Relaxed structures from a DFT study of Co on W's site beside a vacancy of S in free-standing monolayer 2H-WS2

They can include metastable forms and reference structures, such as a clean host or a free molecule. Learned potentials proposed many of the starting structures, and made any amorphous part.

A slab (CoS71W35, charge -1), relaxed in rev-vdW-DF2:
107
Lattice="19.0394 0 0 -9.5197 16.4886 0 0 0 19" pbc="T T F"
S 6.35 1.848 7.946
S 12.689 1.848 7.946
S 3.189 1.854 7.899
S 15.849 1.855 7.9
S -1.596 4.559 7.924
S 1.596 4.558 7.924
S 0 7.321 7.948
S -6.319 12.799 7.921
S -3.16 12.813 7.942
S 0 12.818 7.947
S 3.16 12.813 7.943
S 6.32 12.799 7.921
S 9.52 12.82 7.926
S -7.89 15.541 7.879
S 7.891 15.542 7.88
S -4.726 15.56 7.901
S -1.578 15.574 7.943
S 1.578 15.574 7.943
S 4.727 15.56 7.901
S 9.52 1.842 7.96
S 4.765 4.594 7.959
S 7.934 4.589 7.971
S 11.105 4.589 7.971
S 14.274 4.594 7.959
S -3.172 7.319 7.96
S 3.172 7.319 7.96
S 6.347 7.331 7.971
S 9.52 7.331 7.975
S 12.693 7.331 7.971
S -4.753 10.064 7.959
S -1.584 10.067 7.952
S 1.584 10.068 7.952
S 4.753 10.064 7.959
S 7.931 10.074 7.96
S 11.108 10.074 7.959
S -0.001 1.531 8.216
Co 9.521 15.986 9.326
W 3.228 0.041 9.451
W 6.345 -0.001 9.508
W 9.52 0.002 9.525
W 12.694 -0.001 9.508
W 15.811 0.042 9.452
W -1.565 2.742 9.452
W 1.564 2.742 9.452
W 7.93 2.75 9.536
W 11.109 2.75 9.536
W 4.75 2.757 9.514
W 14.289 2.758 9.514
W -3.159 5.485 9.534
W 0 5.472 9.51
W 3.159 5.485 9.534
W 6.344 5.501 9.544
W 9.52 5.499 9.549
W 12.695 5.501 9.544
W -4.752 8.239 9.541
W -1.583 8.235 9.528
W 1.583 8.235 9.528
W 4.752 8.239 9.541
W 7.931 8.251 9.545
W 11.108 8.251 9.545
W -6.34 10.993 9.526
W -3.167 10.988 9.527
W 0 10.988 9.526
W 3.167 10.988 9.527
W 6.34 10.994 9.527
W 9.52 11.005 9.521
W -4.753 13.738 9.502
W -1.583 13.741 9.519
W 1.583 13.741 9.519
W 4.754 13.739 9.502
W -7.889 13.755 9.473
W 7.889 13.755 9.473
S -7.99 15.672 10.929
S 7.992 15.674 10.929
S 3.102 1.836 11.058
S 6.328 1.827 11.095
S 9.52 1.829 11.107
S 12.711 1.827 11.095
S 15.937 1.837 11.059
S -1.546 4.52 11.087
S 1.545 4.52 11.087
S 4.747 4.573 11.106
S 7.929 4.578 11.118
S 11.11 4.578 11.118
S 14.292 4.574 11.106
S -3.159 7.313 11.111
S 0 7.302 11.093
S 3.159 7.313 11.111
S 6.341 7.333 11.119
S 9.52 7.336 11.121
S 12.698 7.333 11.119
S -4.754 10.08 11.106
S -1.583 10.07 11.103
S 1.583 10.07 11.103
S 4.754 10.08 11.107
S 7.935 10.099 11.106
S 11.104 10.099 11.106
S -6.346 12.847 11.084
S -3.174 12.83 11.091
S 0 12.825 11.097
S 3.175 12.83 11.091
S 6.347 12.848 11.084
S 9.52 12.88 11.053
S -4.774 15.58 11.069
S -1.594 15.575 11.093
S 1.593 15.575 11.093
S 4.774 15.58 11.07

A slab (CoS161W80, charge -1), relaxed in r2SCAN+rVV10:
242
Lattice="28.5298 0 0 -14.2649 24.7075 0 0 0 19" pbc="T T F"
S 3.189 1.852 7.895
S 25.34 1.853 7.895
S -1.597 4.563 7.924
S 1.597 4.563 7.924
S -11.064 21.019 7.92
S 11.064 21.019 7.92
S 14.265 21.036 7.92
S -12.634 23.757 7.871
S -9.469 23.779 7.902
S 9.469 23.779 7.902
S 12.635 23.757 7.872
S 6.349 1.846 7.951
S 9.516 1.836 7.978
S 12.682 1.834 7.99
S 15.848 1.834 7.99
S 19.014 1.836 7.978
S 22.181 1.846 7.951
S 4.762 4.594 7.964
S 7.929 4.584 7.983
S 11.097 4.581 7.994
S 14.265 4.58 7.998
S 17.433 4.581 7.994
S 20.601 4.584 7.983
S 23.767 4.594 7.964
S -3.171 7.321 7.973
S 0 7.32 7.962
S 3.171 7.321 7.973
S 6.342 7.328 7.988
S 9.511 7.325 7.998
S 12.68 7.325 8.003
S 15.849 7.325 8.003
S 19.018 7.325 7.998
S 22.188 7.328 7.988
S -4.755 10.065 7.991
S -1.585 10.067 7.981
S 1.585 10.067 7.981
S 4.755 10.065 7.991
S 7.925 10.068 7.999
S 11.095 10.068 8.003
S 14.265 10.068 8.005
S 17.435 10.068 8.003
S 20.604 10.068 7.999
S -6.338 12.808 7.995
S -3.169 12.809 7.991
S 0 12.81 7.988
S 3.169 12.809 7.991
S 6.338 12.808 7.995
S 9.509 12.81 7.998
S 12.68 12.81 7.999
S 15.85 12.81 7.999
S 19.021 12.81 7.998
S -7.92 15.55 7.989
S 7.92 15.55 7.989
S -4.751 15.551 7.99
S -1.584 15.553 7.99
S 1.584 15.553 7.99
S 4.751 15.551 7.99
S 11.092 15.552 7.987
S 14.265 15.553 7.986
S 17.437 15.552 7.987
S -9.499 18.289 7.969
S -6.33 18.293 7.977
S -3.165 18.297 7.985
S 0 18.298 7.987
S 3.165 18.297 7.985
S 6.33 18.293 7.977
S 9.499 18.289 7.969
S 12.676 18.294 7.962
S 15.854 18.294 7.962
S -7.903 21.035 7.953
S -4.743 21.042 7.973
S -1.581 21.045 7.983
S 1.581 21.045 7.983
S 4.743 21.042 7.973
S 7.903 21.035 7.953
S -6.321 23.793 7.957
S -3.162 23.793 7.979
S 0 23.794 7.986
S 3.162 23.793 7.979
S 6.321 23.793 7.957
S 0 1.528 8.27
Co 14.265 24.173 9.307
W 3.226 0.042 9.432
W 25.303 0.042 9.432
W -1.578 2.752 9.439
W 1.578 2.752 9.439
W 6.34 -0.002 9.5
W 9.512 0.001 9.534
W 12.68 0 9.548
W 15.849 0 9.548
W 19.018 0.001 9.534
W 22.189 -0.002 9.5
W 7.921 2.746 9.534
W 20.609 2.746 9.534
W 4.745 2.754 9.502
W 23.785 2.754 9.502
W -3.157 5.483 9.527
W 0 5.465 9.503
W 3.157 5.483 9.527
W 6.337 5.493 9.542
W 22.192 5.494 9.542
W -4.748 8.231 9.548
W -1.583 8.228 9.533
W 1.583 8.228 9.533
W 4.748 8.231 9.548
W 0 10.976 9.546
W -9.506 16.472 9.545
W -6.336 16.471 9.548
W 6.336 16.471 9.548
W 9.506 16.472 9.545
W 12.679 16.479 9.541
W 15.851 16.479 9.541
W -11.088 19.219 9.517
W -7.918 19.216 9.529
W -4.751 19.216 9.541
W -1.584 19.216 9.548
W 1.584 19.216 9.548
W 4.751 19.216 9.541
W 7.918 19.216 9.529
W 11.089 19.219 9.517
W 14.265 19.228 9.507
W -12.636 21.972 9.455
W -9.503 21.96 9.492
W -6.334 21.964 9.523
W -3.167 21.962 9.541
W 0 21.962 9.547
W 3.167 21.962 9.541
W 6.334 21.964 9.523
W 9.503 21.961 9.492
W 12.636 21.972 9.455
W 11.094 2.746 9.55
W 14.265 2.746 9.556
W 17.436 2.746 9.55
W 9.508 5.491 9.555
W 12.679 5.492 9.562
W 15.85 5.492 9.562
W 19.022 5.491 9.555
W 7.922 8.237 9.558
W 11.094 8.237 9.565
W 14.265 8.238 9.567
W 17.436 8.237 9.565
W 20.608 8.237 9.558
W -6.336 10.979 9.558
W -3.167 10.977 9.55
W 3.167 10.977 9.55
W 6.336 10.979 9.558
W 9.508 10.983 9.563
W 12.679 10.984 9.566
W 15.85 10.984 9.566
W 19.022 10.983 9.563
W -7.922 13.726 9.557
W -4.752 13.724 9.555
W -1.584 13.724 9.553
W 1.584 13.724 9.553
W 4.752 13.724 9.555
W 7.922 13.726 9.557
W 11.094 13.73 9.558
W 14.265 13.731 9.558
W 17.436 13.73 9.558
W -3.168 16.47 9.551
W 0 16.47 9.552
W 3.168 16.47 9.551
S -12.735 23.889 10.896
S 12.735 23.889 10.896
S 3.101 1.831 11.032
S 25.429 1.831 11.032
S 14.265 21.1 11.025
S -9.528 23.801 11.043
S 9.528 23.802 11.043
S 6.316 1.824 11.074
S 9.499 1.827 11.102
S 12.677 1.828 11.114
S 15.853 1.828 11.114
S 19.031 1.827 11.102
S 22.213 1.824 11.074
S -1.548 4.518 11.066
S 1.548 4.518 11.066
S 4.74 4.565 11.085
S 7.915 4.568 11.106
S 11.09 4.572 11.118
S 14.265 4.573 11.122
S 17.44 4.572 11.118
S 20.615 4.568 11.106
S 23.79 4.565 11.086
S -3.156 7.301 11.1
S 0 7.288 11.079
S 3.156 7.3 11.099
S 6.33 7.315 11.113
S 9.504 7.318 11.122
S 12.678 7.32 11.127
S 15.852 7.32 11.127
S 19.025 7.318 11.122
S 22.199 7.315 11.113
S -4.747 10.058 11.114
S -1.581 10.051 11.105
S 1.581 10.051 11.105
S 4.747 10.058 11.114
S 7.92 10.065 11.123
S 11.093 10.068 11.127
S 14.265 10.07 11.129
S 17.437 10.068 11.127
S 20.61 10.065 11.123
S -6.336 12.811 11.12
S -3.166 12.806 11.115
S 0 12.804 11.113
S 3.167 12.806 11.115
S 6.336 12.811 11.12
S 9.508 12.817 11.122
S 12.68 12.82 11.123
S 15.85 12.82 11.123
S 19.022 12.817 11.122
S -7.923 15.562 11.113
S -4.753 15.558 11.114
S -1.584 15.555 11.115
S 1.584 15.555 11.115
S 4.753 15.558 11.114
S 7.923 15.562 11.113
S 11.096 15.57 11.11
S 14.265 15.573 11.108
S 17.434 15.57 11.11
S -9.51 18.315 11.093
S -6.341 18.308 11.103
S -3.171 18.304 11.11
S 0 18.302 11.112
S 3.171 18.304 11.11
S 6.341 18.308 11.103
S 9.511 18.315 11.093
S 12.684 18.328 11.083
S 15.846 18.328 11.083
S -1.586 21.048 11.108
S 1.586 21.048 11.108
S -11.098 21.072 11.058
S -7.931 21.058 11.076
S -4.76 21.051 11.098
S 4.76 21.051 11.098
S 7.932 21.058 11.076
S 11.098 21.072 11.058
S -6.353 23.797 11.082
S -3.175 23.792 11.104
S 0 23.792 11.111
S 3.175 23.792 11.104
S 6.353 23.797 11.082

A slab (CoS71W35, charge -2, net moment 1 μB), relaxed in rev-vdW-DF2:
107
Lattice="19.0394 0 0 -9.5197 16.4886 0 0 0 19" pbc="T T F"
S 3.177 1.867 7.914
S 15.862 1.868 7.914
S -1.586 4.56 7.936
S 1.586 4.559 7.937
S -6.31 12.794 7.917
S 6.31 12.794 7.917
S 9.52 12.814 7.921
S -7.878 15.537 7.875
S 7.879 15.537 7.876
S -4.724 15.561 7.904
S 4.725 15.561 7.904
S 6.348 1.845 7.959
S 9.52 1.84 7.972
S 12.691 1.845 7.959
S 4.76 4.596 7.97
S 7.932 4.585 7.981
S 11.107 4.585 7.981
S 14.279 4.596 7.969
S -3.167 7.32 7.967
S 0 7.327 7.96
S 3.167 7.319 7.968
S 6.343 7.329 7.977
S 9.52 7.328 7.98
S 12.696 7.329 7.977
S -4.748 10.063 7.963
S -1.582 10.071 7.961
S 1.583 10.071 7.961
S 4.748 10.063 7.964
S 7.927 10.07 7.961
S 11.112 10.07 7.961
S -3.157 12.815 7.95
S 0 12.82 7.956
S 3.157 12.815 7.951
S -1.579 15.575 7.954
S 1.579 15.575 7.954
S -0.001 1.502 8.253
Co 9.521 15.936 9.3
W 3.24 0.045 9.459
W 9.52 0.001 9.536
W 15.8 0.046 9.459
W 7.929 2.747 9.546
W 11.11 2.747 9.546
W -1.563 2.758 9.482
W 1.561 2.756 9.482
W 4.746 2.759 9.523
W 14.293 2.759 9.522
W -3.153 5.489 9.541
W 0 5.479 9.521
W 3.153 5.488 9.542
W -4.749 8.24 9.546
W -1.583 8.242 9.538
W 1.583 8.241 9.538
W 4.749 8.239 9.546
W 7.93 8.25 9.548
W 11.109 8.25 9.547
W -6.335 10.994 9.528
W -3.166 10.99 9.534
W 0 10.991 9.535
W 3.166 10.99 9.534
W 6.335 10.994 9.528
W 9.52 11.003 9.517
W -7.882 13.741 9.465
W -4.754 13.739 9.506
W -1.582 13.741 9.528
W 1.582 13.742 9.528
W 4.754 13.739 9.506
W 7.882 13.741 9.465
W -3.178 16.482 9.518
W 3.178 16.482 9.518
W 6.342 5.5 9.552
W 9.52 5.498 9.555
W 12.697 5.501 9.551
S -8.004 15.673 10.911
S 8.005 15.673 10.911
S 9.52 12.875 11.045
S 3.1 1.834 11.067
S 6.325 1.826 11.103
S 9.52 1.828 11.117
S 12.714 1.826 11.103
S 15.939 1.834 11.067
S -1.543 4.533 11.107
S 1.542 4.532 11.106
S 4.745 4.575 11.114
S 7.928 4.577 11.125
S 11.112 4.577 11.125
S 14.294 4.576 11.113
S -3.158 7.316 11.118
S 0 7.31 11.103
S 3.158 7.316 11.118
S 6.341 7.335 11.123
S 9.52 7.338 11.123
S 12.698 7.335 11.123
S -4.754 10.081 11.111
S -1.584 10.075 11.112
S 1.584 10.075 11.112
S 4.754 10.081 11.111
S 7.935 10.1 11.104
S 11.104 10.1 11.103
S -6.347 12.847 11.086
S -3.176 12.832 11.096
S 0 12.827 11.107
S 3.176 12.832 11.096
S 6.347 12.847 11.086
S -4.777 15.575 11.081
S -1.595 15.574 11.103
S 1.595 15.574 11.103
S 4.777 15.576 11.081

A slab (CoS161W80, charge -2, net moment 1 μB), relaxed in r2SCAN+rVV10:
242
Lattice="28.5298 0 0 -14.2649 24.7075 0 0 0 19" pbc="T T F"
S 3.179 1.865 7.908
S 25.35 1.866 7.908
S -1.588 4.562 7.937
S 1.587 4.562 7.937
S -11.055 21.015 7.916
S 11.055 21.016 7.916
S 14.265 21.033 7.913
S -12.621 23.755 7.864
S -9.465 23.779 7.904
S 9.465 23.78 7.904
S 12.621 23.755 7.864
S 6.348 1.842 7.963
S 9.515 1.835 7.991
S 12.682 1.833 8.003
S 15.848 1.833 8.003
S 19.015 1.835 7.991
S 22.182 1.842 7.963
S 4.758 4.596 7.976
S 7.927 4.582 7.994
S 11.096 4.579 8.006
S 14.265 4.578 8.01
S 17.434 4.579 8.006
S 20.603 4.582 7.994
S 23.772 4.596 7.976
S -3.168 7.323 7.982
S 0 7.326 7.974
S 3.168 7.323 7.982
S 6.34 7.328 7.998
S 9.51 7.324 8.008
S 12.68 7.323 8.013
S 15.85 7.323 8.013
S 19.02 7.324 8.008
S 22.19 7.328 7.998
S -4.753 10.067 8
S -1.585 10.071 7.991
S 1.585 10.071 7.991
S 4.753 10.067 8
S 7.924 10.067 8.007
S 11.094 10.066 8.012
S 14.265 10.066 8.013
S 17.436 10.066 8.012
S 20.606 10.067 8.007
S -6.337 12.809 8.003
S -3.168 12.812 8
S 0 12.814 7.998
S 3.168 12.812 8
S 6.337 12.809 8.003
S 9.507 12.809 8.005
S 12.679 12.809 8.005
S 15.851 12.809 8.005
S 19.023 12.809 8.005
S -7.917 15.549 7.995
S 7.917 15.549 7.995
S -4.749 15.552 7.998
S -1.583 15.555 8
S 1.583 15.555 8
S 4.749 15.552 7.998
S 11.09 15.551 7.99
S 14.265 15.552 7.988
S 17.44 15.551 7.99
S -9.493 18.287 7.972
S -6.326 18.293 7.985
S -3.163 18.297 7.995
S 0 18.299 7.998
S 3.163 18.297 7.995
S 6.326 18.293 7.985
S 9.494 18.287 7.972
S 12.673 18.292 7.961
S 15.857 18.292 7.961
S -7.898 21.035 7.96
S -4.74 21.042 7.983
S -1.58 21.045 7.995
S 1.58 21.045 7.995
S 4.74 21.042 7.983
S 7.899 21.035 7.96
S -6.32 23.792 7.968
S -3.161 23.792 7.992
S 0 23.793 7.999
S 3.161 23.792 7.992
S 6.32 23.792 7.968
S 0 1.503 8.282
Co 14.265 24.141 9.277
W 3.239 0.046 9.438
W 25.291 0.046 9.438
W -12.631 21.963 9.445
W 12.631 21.963 9.445
W 9.513 -0.001 9.546
W 19.017 -0.001 9.546
W 7.919 2.744 9.545
W 20.611 2.744 9.545
W -1.575 2.76 9.467
W 1.574 2.76 9.467
W 4.741 2.754 9.511
W 23.788 2.755 9.511
W -3.151 5.486 9.536
W 0 5.47 9.513
W 3.15 5.486 9.536
W -1.583 8.234 9.543
W 1.583 8.234 9.543
W -9.504 16.472 9.549
W 9.504 16.472 9.549
W 12.678 16.478 9.541
W 15.852 16.478 9.541
W -11.084 19.219 9.516
W -7.916 19.214 9.535
W 7.916 19.214 9.535
W 11.084 19.219 9.517
W 14.265 19.228 9.502
W -9.502 21.96 9.495
W -6.331 21.962 9.532
W 6.331 21.962 9.532
W 9.502 21.96 9.495
W -7.926 24.699 9.511
W 7.926 24.7 9.511
W 12.681 -0.001 9.561
W 15.849 -0.001 9.561
W 11.093 2.745 9.562
W 14.265 2.745 9.568
W 17.437 2.745 9.562
W 6.335 5.493 9.551
W 9.506 5.49 9.565
W 12.679 5.491 9.572
W 15.851 5.491 9.572
W 19.024 5.49 9.565
W 22.195 5.494 9.551
W -4.746 8.233 9.556
W 4.746 8.233 9.556
W 7.92 8.237 9.567
W 11.093 8.237 9.574
W 14.265 8.237 9.576
W 17.437 8.237 9.574
W 20.609 8.237 9.567
W -6.335 10.98 9.566
W -3.166 10.981 9.56
W 0 10.981 9.556
W 3.166 10.981 9.56
W 6.335 10.98 9.566
W 9.507 10.983 9.571
W 12.679 10.984 9.572
W 15.851 10.984 9.572
W 19.023 10.983 9.571
W -7.921 13.727 9.564
W -4.751 13.726 9.564
W -1.584 13.726 9.562
W 1.584 13.726 9.562
W 4.751 13.726 9.564
W 7.921 13.727 9.564
W 11.093 13.73 9.563
W 14.265 13.731 9.561
W 17.437 13.73 9.563
W -6.334 16.471 9.556
W -3.167 16.471 9.561
W 0 16.471 9.562
W 3.167 16.471 9.561
W 6.335 16.471 9.556
W -4.75 19.215 9.551
W -1.583 19.216 9.559
W 1.583 19.216 9.559
W 4.75 19.216 9.551
W -3.166 21.961 9.553
W 0 21.961 9.56
W 3.166 21.961 9.553
S -12.749 23.893 10.876
S 12.749 23.893 10.876
S 3.1 1.828 11.04
S 25.43 1.828 11.04
S 14.265 21.099 11.016
S 6.313 1.821 11.083
S 9.497 1.826 11.113
S 12.676 1.827 11.126
S 15.854 1.827 11.126
S 19.032 1.826 11.113
S 22.216 1.822 11.083
S -1.543 4.526 11.084
S 1.543 4.526 11.084
S 4.736 4.566 11.094
S 7.912 4.567 11.116
S 11.089 4.572 11.129
S 14.265 4.573 11.133
S 17.441 4.572 11.129
S 20.618 4.567 11.116
S 23.793 4.566 11.094
S -3.154 7.303 11.108
S 0 7.295 11.089
S 3.154 7.303 11.108
S 6.328 7.316 11.121
S 9.503 7.318 11.131
S 12.678 7.32 11.136
S 15.852 7.32 11.136
S 19.027 7.318 11.131
S 22.202 7.316 11.121
S -4.746 10.06 11.123
S -1.581 10.056 11.115
S 1.581 10.056 11.115
S 4.746 10.06 11.123
S 7.919 10.066 11.131
S 11.092 10.069 11.134
S 14.265 10.07 11.135
S 17.438 10.069 11.134
S 20.611 10.066 11.13
S -6.336 12.812 11.127
S -3.167 12.809 11.125
S 0 12.807 11.123
S 3.167 12.808 11.125
S 6.336 12.812 11.127
S 9.508 12.818 11.128
S 12.68 12.821 11.127
S 15.85 12.821 11.127
S 19.022 12.818 11.128
S -7.923 15.563 11.119
S -4.753 15.558 11.123
S -1.584 15.556 11.125
S 1.584 15.556 11.125
S 4.753 15.558 11.123
S 7.923 15.563 11.119
S 11.096 15.571 11.113
S 14.265 15.575 11.109
S 17.433 15.571 11.113
S -9.511 18.315 11.096
S -6.341 18.308 11.11
S -3.17 18.303 11.12
S 0 18.302 11.123
S 3.17 18.303 11.12
S 6.341 18.308 11.11
S 9.511 18.315 11.096
S 12.684 18.33 11.08
S 15.846 18.33 11.08
S -4.759 21.05 11.108
S -1.586 21.047 11.12
S 1.586 21.047 11.12
S 4.759 21.05 11.108
S -11.099 21.073 11.058
S -7.932 21.057 11.081
S 7.932 21.057 11.081
S 11.1 21.073 11.058
S -9.53 23.796 11.054
S -6.354 23.794 11.092
S -3.175 23.791 11.116
S 0 23.791 11.123
S 3.175 23.791 11.116
S 6.354 23.794 11.092
S 9.53 23.796 11.054
